Relaxed structures: Pm-3m PrHg(100) on Fm-3m TiN(100)

5 cells of PrHg(100) on 8 of TiN(100), with [02-1] along [001]; the film is strained by −1.0% and −1.0% in the plane and +1.7% along its normal. The learned potential PET-MAD placed the film on the substrate, for up to three pairs of terminations. DFT then relaxed up to 6 Å on each side of the interface, with the rest of the substrate held and the rest of the film rigid, and the same atoms of each slab alone.

The strained slab of Pm-3m PrHg(100) alone (20 Hg and 20 Pr atoms), relaxed in r2SCAN+rVV10:
40
Lattice="5.9858 5.9858 0 -5.9858 5.9858 0 0 0 26.88" pbc="T T F"
Pr 1.791 3.323 6.943
Pr -1.807 4.514 6.937
Pr -5.398 5.717 6.943
Pr 2.985 6.91 6.948
Pr -0.603 8.112 6.938
Hg -0.604 2.128 8.622
Hg 4.184 4.515 8.63
Hg 0.583 5.715 8.618
Hg -2.997 6.911 8.615
Hg 1.787 9.309 8.624
Pr 1.786 3.322 10.611
Pr -1.805 4.519 10.612
Pr -5.394 5.718 10.611
Pr 2.983 6.913 10.609
Pr -0.608 8.109 10.612
Hg -0.608 2.125 12.499
Hg 4.181 4.519 12.499
Hg 0.589 5.716 12.499
Hg -3.002 6.913 12.499
Hg 1.787 9.308 12.499
Pr 1.787 3.322 14.444
Pr -1.805 4.519 14.444
Pr -5.396 5.716 14.444
Pr 2.984 6.913 14.444
Pr -0.608 8.111 14.444
Hg -0.6 2.127 16.477
Hg 4.188 4.521 16.477
Hg 0.597 5.718 16.477
Hg -2.994 6.915 16.477
Hg 1.794 9.309 16.477
Pr 1.791 3.314 18.482
Pr -1.801 4.511 18.482
Pr -5.392 5.708 18.482
Pr 2.988 6.906 18.482
Pr -0.604 8.103 18.482
Hg -0.603 2.115 20.331
Hg 4.186 4.509 20.331
Hg 0.594 5.706 20.331
Hg -2.997 6.903 20.331
Hg 1.791 9.297 20.331

The interface (20 Hg, 48 N, 20 Pr and 48 Ti atoms), relaxed in r2SCAN+rVV10:
136
Lattice="5.9858 5.9858 0 -5.9858 5.9858 0 0 0 40.32" pbc="T T F"
N -2.991 2.993 6.605
N 0.001 2.993 6.605
N -5.984 5.985 6.605
N -2.992 5.985 6.605
N 0.001 5.985 6.605
N 2.994 5.985 6.605
N -2.992 8.978 6.605
N 0.001 8.978 6.605
Ti -1.496 4.487 6.788
Ti 1.496 4.487 6.788
Ti -4.489 7.48 6.788
Ti -1.496 7.48 6.788
Ti 1.496 7.48 6.788
Ti 4.489 7.48 6.788
Ti -1.496 10.473 6.788
Ti 1.496 10.473 6.788
Ti -0.002 2.991 8.789
Ti 2.991 2.991 8.789
N -1.497 4.488 8.768
N 1.496 4.488 8.768
Ti -2.995 5.984 8.789
Ti -0.002 5.984 8.789
Ti 2.991 5.984 8.789
Ti 5.984 5.984 8.789
N -4.49 7.481 8.768
N -1.497 7.481 8.768
N 1.496 7.481 8.768
N 4.489 7.481 8.768
Ti -0.002 8.977 8.789
Ti 2.991 8.977 8.789
N -1.497 10.473 8.768
N 1.496 10.473 8.768
Ti 1.494 1.496 10.869
N -0.001 2.992 10.898
N 2.992 2.992 10.898
Ti -1.499 4.489 10.869
Ti 1.494 4.489 10.869
Ti 4.487 4.489 10.869
N -2.993 5.984 10.898
N -0.001 5.984 10.898
N 2.992 5.984 10.898
N 5.985 5.984 10.898
Ti -1.499 7.482 10.869
Ti 1.494 7.482 10.869
Ti 4.487 7.482 10.869
N -0.001 8.977 10.898
N 2.992 8.977 10.898
Ti 1.494 10.475 10.869
N -1.495 1.498 12.974
N 1.493 1.499 12.975
Ti 0 2.987 13.028
N -1.495 4.487 12.978
N 1.492 4.487 12.978
N 4.487 4.489 12.968
Ti -3.002 5.983 13.023
Ti -0.004 6.002 13.024
Ti 2.998 5.984 13.022
N -1.498 7.481 12.969
N 1.495 7.481 12.969
Ti -2.974 8.981 13.023
Ti -0.001 8.988 13.016
Ti 2.974 8.979 13.021
N 1.495 10.475 12.968
Ti -0.001 11.949 13.02
Ti -1.495 1.505 15.105
Ti 1.493 1.505 15.106
Ti -4.475 4.495 15.084
Ti -1.488 4.485 15.111
Ti 1.488 4.487 15.111
Ti 4.474 4.498 15.085
N 5.985 5.985 15.145
Ti -1.505 7.469 15.093
Ti 1.503 7.468 15.092
N -0.001 8.978 15.131
N 0 2.991 15.164
N 2.993 2.993 15.153
N -2.994 5.985 15.161
N -0.002 5.988 15.158
N 2.992 5.987 15.157
N 2.991 8.978 15.152
N -1.486 1.493 17.209
Ti 0.002 2.978 17.19
N -1.5 4.475 17.218
N 1.489 4.502 17.22
N 4.492 4.495 17.216
Ti -3.016 5.989 17.2
Ti 0.004 6.02 17.187
Ti 2.993 5.983 17.193
N -4.479 7.486 17.211
N -1.504 7.487 17.209
N 1.487 7.479 17.208
Ti -2.951 8.967 17.184
Ti 0.013 8.992 17.153
Ti 2.971 8.992 17.184
N 1.498 10.468 17.216
Ti -0.02 11.939 17.176
Hg 2.023 3.962 19.858
Hg -1.379 5.292 19.852
Hg -5.138 6.577 19.894
Hg 3.334 7.703 19.871
Hg -0.293 8.774 19.963
Pr -3.869 4.119 21.583
Pr 4.465 5.243 21.603
Pr 0.954 6.427 21.729
Pr -2.7 7.635 21.733
Pr -0.309 2.897 21.817
Hg 2.166 4.063 23.645
Hg -1.514 5.294 23.644
Hg -5.12 6.393 23.597
Hg 3.273 7.673 23.612
Hg -0.252 8.893 23.555
Pr -0.29 2.872 25.552
Pr -3.881 4.069 25.552
Pr 4.499 5.266 25.552
Pr 0.908 6.463 25.552
Pr -2.684 7.66 25.552
Hg 2.105 4.069 27.497
Hg -1.487 5.266 27.497
Hg -5.078 6.463 27.497
Hg 3.302 7.66 27.497
Hg -0.29 8.857 27.497
Pr -0.292 2.869 29.481
Pr -3.883 4.066 29.481
Pr 4.497 5.263 29.481
Pr 0.906 6.461 29.481
Pr -2.686 7.658 29.481
Hg 2.106 4.064 31.604
Hg -1.486 5.261 31.604
Hg -5.077 6.458 31.604
Hg 3.303 7.655 31.604
Hg -0.289 8.852 31.604
Pr -0.289 2.861 33.44
Pr -3.881 4.058 33.44
Pr 4.499 5.255 33.44
Pr 0.908 6.452 33.44
Pr -2.684 7.65 33.44

The strained slab of Pm-3m PrHg(100) alone (20 Hg and 20 Pr atoms), relaxed in r2SCAN+rVV10:
40
Lattice="5.9858 5.9858 0 -5.9858 5.9858 0 0 0 26.88" pbc="T T F"
Hg 2.126 4.082 6.696
Hg -1.471 5.278 6.7
Hg -5.055 6.483 6.701
Hg 3.327 7.693 6.699
Hg -0.266 8.884 6.698
Pr -0.264 2.892 8.525
Pr -3.864 4.09 8.526
Pr 4.515 5.291 8.519
Pr 0.931 6.482 8.514
Pr -2.657 7.679 8.518
Hg 2.128 4.093 10.476
Hg -1.465 5.292 10.476
Hg -5.055 6.489 10.478
Hg 3.323 7.686 10.477
Hg -0.27 8.88 10.475
Pr -0.27 2.897 12.448
Pr -3.861 4.095 12.448
Pr 4.519 5.292 12.448
Pr 0.927 6.489 12.448
Pr -2.664 7.686 12.448
Hg 2.125 4.095 14.393
Hg -1.467 5.292 14.393
Hg -5.058 6.489 14.393
Hg 3.322 7.686 14.393
Hg -0.27 8.883 14.393
Pr -0.272 2.895 16.377
Pr -3.863 4.092 16.377
Pr 4.517 5.289 16.377
Pr 0.925 6.487 16.377
Pr -2.666 7.684 16.377
Hg 2.125 4.09 18.5
Hg -1.466 5.287 18.5
Hg -5.058 6.484 18.5
Hg 3.323 7.681 18.5
Hg -0.269 8.878 18.5
Pr -0.27 2.887 20.336
Pr -3.861 4.084 20.336
Pr 4.519 5.281 20.336
Pr 0.928 6.478 20.336
Pr -2.664 7.676 20.336
